Relaxed crystal structures

As4Te4 (P21/c), relaxed in r2SCAN+rVV10:
{"group": "P2_1/n", "cell": {"a": 9.967, "b": 14.471, "c": 7.027, "beta": 107.03}, "sites": [["As", "4e", 0.1013, 0.0131, 0.7448], ["As", "4e", 0.4305, 0.8595, 0.8712], ["As", "4e", 0.3308, 0.8628, 0.1658], ["As", "4e", 0.0288, 0.8433, 0.6818], ["Te", "4e", 0.3511, 0.0155, 0.6859], ["Te", "4e", 0.2114, 0.0246, 0.1325], ["Te", "4e", 0.2432, 0.7625, 0.6087], ["Te", "4e", 0.0927, 0.7728, 0.0388]]}

As4Te4 (C2/c), no spin, relaxed in r2SCAN+rVV10:
{"group": "C2/c", "cell": {"a": 10.952, "b": 9.33, "c": 10.023, "beta": 103.82}, "sites": [["As", "8f", 0.9754, 0.2016, 0.0527], ["As", "8f", 0.837, 0.3969, 0.1214], ["Te", "4e", 0, 0.0126, 0.25], ["Te", "4e", 0, 0.5843, 0.25], ["Te", "8f", 0.7992, 0.3072, 0.3548]]}

As4Te4 (P-1), no spin, relaxed in r2SCAN+rVV10:
{"group": "P-1", "cell": {"a": 7.089, "b": 7.513, "c": 10.056, "alpha": 103.94, "beta": 107.63, "gamma": 75.98}, "sites": [["As", "2i", 0.7003, 0.2124, 0.0392], ["As", "2i", 0.884, 0.2032, 0.439], ["As", "2i", 0.4014, 0.2205, 0.134], ["As", "2i", 0.7452, 0.5406, 0.4012], ["Te", "2i", -0.0002, 0.0312, 0.2103], ["Te", "2i", 0.3582, 0.5515, 0.2912], ["Te", "2i", 0.5611, 0.0551, 0.3535], ["Te", "2i", 0.8047, 0.5366, 0.1545]]}

As4Te4 (P21/c), relaxed in r2SCAN+rVV10:
{"group": "P2_1/c", "cell": {"a": 10.671, "b": 10.248, "c": 9.437, "beta": 97.7}, "sites": [["As", "4e", 0.3208, 0.6488, 0.0372], ["As", "4e", 0.0675, 0.5365, 0.3139], ["As", "4e", 0.3636, 0.3464, 0.3367], ["As", "4e", 0.1495, 0.3469, 0.1882], ["Te", "4e", 0.1561, 0.7424, 0.1941], ["Te", "4e", 0.2449, 0.4695, 0.5249], ["Te", "4e", 0.4879, 0.5293, 0.2225], ["Te", "4e", 0.1908, 0.4418, 0.947]]}

AsTe3 (Ia-3d), relaxed in r2SCAN+rVV10:
{"group": "Ia-3d", "cell": {"a": 12.215}, "sites": [["As", "16b", 0.125, 0.125, 0.125], ["Te", "48g", 0.125, 0.3836, 0.8664]]}

AsTe3 (I213), no spin, relaxed in r2SCAN+rVV10:
{"group": "I2_13", "cell": {"a": 13.496}, "sites": [["As", "8a", 0.1427, 0.1427, 0.1427], ["As", "8a", 0.3443, 0.3443, 0.3443], ["Te", "24c", 0.3389, 0.118, 0.1363], ["Te", "24c", 0.3846, 0.1507, 0.3283]]}

As4Te4 (P21/c), relaxed in r2SCAN+rVV10:
{"group": "P2_1/c", "cell": {"a": 5.983, "b": 4.869, "c": 8.723, "beta": 101.6}, "sites": [["As", "4e", 0.1019, 0.1631, 0.1017], ["Te", "4e", 0.7205, 0.301, 0.1791]]}

As4Te4 (P21/c), relaxed in r2SCAN:
{"group": "P2_1/n", "cell": {"a": 10.224, "b": 14.811, "c": 7.198, "beta": 106.8}, "sites": [["As", "4e", 0.11, 0.0101, 0.7496], ["As", "4e", 0.4266, 0.8574, 0.8747], ["As", "4e", 0.3275, 0.8633, 0.1629], ["As", "4e", 0.0361, 0.8438, 0.6909], ["Te", "4e", 0.3524, 0.0098, 0.6942], ["Te", "4e", 0.2126, 0.0215, 0.1264], ["Te", "4e", 0.2438, 0.7638, 0.6194], ["Te", "4e", 0.0951, 0.7768, 0.0391]]}
